Relaxed surfaces of GaN (P63mc)

Miller indices refer to the conventional cell with roughly a = 3.2 Å, c = 5.2 Å. A slab's termination, or an adsorbate's site, needn't be the most stable one. Unless it was free, the lattice is the bulk crystal's, which may come from another functional.

A (11-20) slab (22 Ga and 22 N atoms), relaxed in r2SCAN+rVV10 with the first 12 atoms held:
44
Lattice="5.173 0 0 0 5.5016 0 0 0 29.8216" pbc="T T F"
Ga 2.587 1.834 13.323
N 4.536 1.834 13.323
Ga 0.001 3.668 13.323
N 1.95 3.668 13.323
Ga 0.001 0.917 14.911
N 1.95 0.917 14.911
Ga 2.587 4.585 14.911
N 4.536 4.585 14.911
Ga 2.587 1.834 16.499
N 4.536 1.834 16.499
Ga 0.001 3.668 16.499
N 1.95 3.668 16.499
N 4.514 1.821 6.961
N 1.927 3.681 6.961
Ga 2.704 2.014 7.173
Ga 0.118 3.488 7.173
N 1.939 0.915 8.548
Ga 5.167 0.902 8.508
Ga 2.581 4.6 8.508
N 4.526 4.586 8.548
N 4.538 1.825 10.142
N 1.951 3.676 10.142
Ga 2.588 1.839 10.16
Ga 0.001 3.663 10.16
N 1.947 0.916 11.736
Ga 5.17 0.918 11.73
Ga 2.584 4.583 11.73
N 4.533 4.586 11.736
N 1.947 0.916 18.086
Ga 5.17 0.918 18.091
Ga 2.584 4.583 18.091
N 4.533 4.586 18.086
Ga 2.588 1.839 19.662
N 4.538 1.825 19.68
Ga 0.001 3.663 19.662
N 1.951 3.676 19.68
N 1.939 0.915 21.273
Ga 5.167 0.902 21.313
Ga 2.581 4.6 21.313
N 4.526 4.586 21.273
Ga 2.704 2.014 22.649
Ga 0.118 3.488 22.649
N 4.514 1.821 22.86
N 1.927 3.681 22.86
